Relaxed structures: I41/a SrWO4(112) on R-3m KLuS2(0001)

1 cell of SrWO4(112) on 4 of KLuS2(0001), with [11-1] along [1-100]; the film is strained by +2.8% and −3.5% in the plane and +0.8% along its normal. The learned potential PET-MAD placed the film on the substrate, for up to three pairs of terminations. DFT then relaxed up to 6 Å on each side of the interface, with the rest of the substrate held and the rest of the film rigid, and the same atoms of each slab alone.

The interface (12 K, 12 Lu, 48 O, 24 S, 12 Sr and 12 W atoms), relaxed in r2SCAN+rVV10:
120
Lattice="-5.8923 -3.4019 0 3.9282 -6.8038 0 0 0 56" pbc="T T F"
K -0.019 -6.817 6.81
K -1.984 -3.416 6.81
S -1.97 -7.94 8.699
S -3.934 -4.538 8.699
S 0.002 -4.534 8.681
S -1.962 -1.132 8.681
Lu 1.976 -5.664 10.137
Lu 0.012 -2.262 10.137
Lu -0.021 -9.082 10.161
Lu -1.985 -5.68 10.161
S 0.007 -6.799 11.613
S -1.957 -3.397 11.613
S 1.955 -3.407 11.617
S -0.009 -0.005 11.617
K -1.964 -7.938 13.743
K -3.928 -4.536 13.743
K 0 -4.536 13.743
K -1.964 -1.134 13.743
S -1.964 -5.67 15.918
S 1.964 -5.67 15.918
S -3.928 -2.268 15.918
S 0 -2.268 15.918
Lu 0 -6.804 17.369
Lu -1.964 -3.402 17.369
Lu 1.964 -3.402 17.369
Lu 0 0 17.369
S -1.964 -7.938 18.82
S -3.928 -4.536 18.82
S 0 -4.536 18.82
S -1.964 -1.134 18.82
K -1.964 -5.67 20.995
K 1.964 -5.67 20.995
K -3.928 -2.268 20.995
K 0 -2.268 20.995
S -3.914 -6.805 23.164
S -0.003 -6.822 23.177
S -5.882 -3.403 23.169
S -1.966 -3.401 23.174
Lu -1.981 -7.966 24.642
Lu -3.94 -4.544 24.628
Lu 0.028 -4.535 24.605
Lu -1.947 -1.126 24.633
S -1.973 -5.683 26.028
S 1.964 -5.678 26.065
S -3.919 -2.284 26.112
S 0.019 -2.263 26.065
K -1.848 -3.492 27.936
K -0.074 -6.74 27.98
O 0.082 -4.551 29.627
O -2.3 -6.248 30.497
O 2.566 -5.537 30.718
O -0.506 -8.636 30.848
W -2.078 -7.832 31.275
Sr -3.997 -4.462 31.294
W -0.211 -4.413 31.318
Sr 1.71 -7.715 31.44
O -1.782 -3.493 31.422
O 0.995 -3.256 31.971
O 0.002 -6.03 32.129
O -0.102 -0.393 32.727
O -2.257 -7.625 33.054
O -2.534 -1.83 33.697
O -3.51 -4.543 33.805
O -0.744 -4.221 34.199
W 3.598 -6.909 34.484
Sr -0.367 -6.845 34.533
Sr 1.636 -3.487 34.476
W -2.311 -3.418 34.507
O 2.026 -6.093 34.721
O -1.065 -9.224 35.18
O -0.177 -1.677 35.329
O -2.319 -6.205 35.972
O -2.509 -3.21 36.266
O 1.205 -4.291 36.898
O 0.23 -6.984 37.053
O 2.964 -6.716 37.487
Sr -0.563 -9.313 37.729
W -2.547 -5.949 37.727
W 1.419 -5.862 37.748
Sr -0.566 -2.501 37.747
O -4.094 -5.099 37.987
O -1.355 -4.83 38.421
O -2.338 -7.524 38.574
O -2.549 -1.802 39.21
O 1.188 -5.611 39.504
O -4.918 -3.29 40.136
O -0.001 -2.582 40.291
O -3.159 -5.716 40.725
W 1.15 -8.351 40.966
Sr -2.761 -8.304 40.985
W -4.704 -4.861 40.986
Sr -0.794 -4.911 40.967
O -0.397 -7.5 41.225
O 2.343 -7.231 41.659
O -2.569 -3.121 41.812
O 1.148 -4.203 42.448
O -4.935 -4.61 42.742
O -1.221 -5.691 43.374
O -2.256 -8.361 43.538
O 0.53 -8.075 43.985
W -1.039 -7.259 44.227
Sr 2.928 -7.341 44.205
W 0.932 -3.965 44.198
Sr -3.01 -3.883 44.253
O -0.63 -3.151 44.468
O -3.764 -6.239 44.889
O 1.148 -5.54 45.022
O -5.004 -3.145 45.668
O -1.266 -6.965 45.977
O -1.39 -1.355 46.623
O -2.386 -4.114 46.749
Sr 0.854 -6.464 47.319
O 0.375 -3.893 47.282
W -1.279 -9.748 47.448
Sr -3.318 -6.323 47.376
W -1.186 -2.972 47.45
O 3.053 -5.5 47.832
O -0.061 -8.626 48.046
O -4.963 -4.532 48.208
O -1.511 -2.875 49.131

The strained slab of I41/a SrWO4(112) alone (48 O, 12 Sr and 12 W atoms), relaxed in r2SCAN+rVV10:
72
Lattice="-5.8923 -3.4019 0 3.9282 -6.8038 0 0 0 33.6" pbc="T T F"
O 0.124 -4.513 7.044
O -2.294 -6.291 7.953
O 2.6 -5.578 8.13
O -0.497 -8.703 8.326
W -2.06 -7.872 8.725
W -0.179 -4.437 8.729
Sr 1.707 -7.754 8.836
Sr -3.943 -4.495 8.779
O -1.748 -3.529 8.911
O 1.023 -3.29 9.421
O 0.025 -6.064 9.541
O -0.098 -0.424 10.17
O -2.255 -7.67 10.504
O -2.512 -1.856 11.134
O -3.495 -4.566 11.27
O -0.728 -4.248 11.671
W 3.601 -6.93 11.922
Sr 1.645 -3.516 11.912
Sr -0.356 -6.868 11.954
W -2.292 -3.437 11.953
O 2.03 -6.119 12.173
O -1.058 -9.248 12.616
O -0.172 -1.694 12.774
O -2.312 -6.223 13.415
O -2.503 -3.228 13.709
O 1.211 -4.309 14.341
O 0.236 -7.003 14.496
O 2.97 -6.735 14.931
Sr -0.557 -9.332 15.172
W -2.541 -5.968 15.171
W 1.425 -5.881 15.191
Sr -0.56 -2.52 15.19
O -4.088 -5.117 15.43
O -1.349 -4.849 15.864
O -2.332 -7.543 16.017
O -2.543 -1.82 16.653
O 1.194 -5.63 16.947
O -4.912 -3.308 17.579
O 0.005 -2.6 17.734
O -3.153 -5.734 18.169
W 1.156 -8.369 18.409
Sr -2.755 -8.323 18.428
W -4.698 -4.88 18.429
Sr -0.788 -4.929 18.41
O -0.391 -7.518 18.668
O 2.349 -7.25 19.103
O -2.563 -3.14 19.255
O 1.154 -4.222 19.891
O -4.928 -4.629 20.185
O -1.214 -5.71 20.818
O -2.25 -8.38 20.981
O 0.537 -8.093 21.428
Sr 2.934 -7.36 21.649
W 0.938 -3.983 21.642
W -1.033 -7.278 21.671
Sr -3.003 -3.901 21.696
O -0.624 -3.17 21.911
O -3.758 -6.258 22.332
O 1.154 -5.559 22.465
O -4.998 -3.163 23.111
O -1.259 -6.984 23.42
O -1.384 -1.373 24.067
O -2.38 -4.132 24.193
O 0.381 -3.912 24.726
Sr 0.86 -6.483 24.762
Sr -3.312 -6.341 24.819
W -1.273 -9.767 24.891
W -1.18 -2.991 24.894
O 3.059 -5.518 25.275
O -0.054 -8.645 25.49
O -4.957 -4.551 25.651
O -1.505 -2.894 26.575
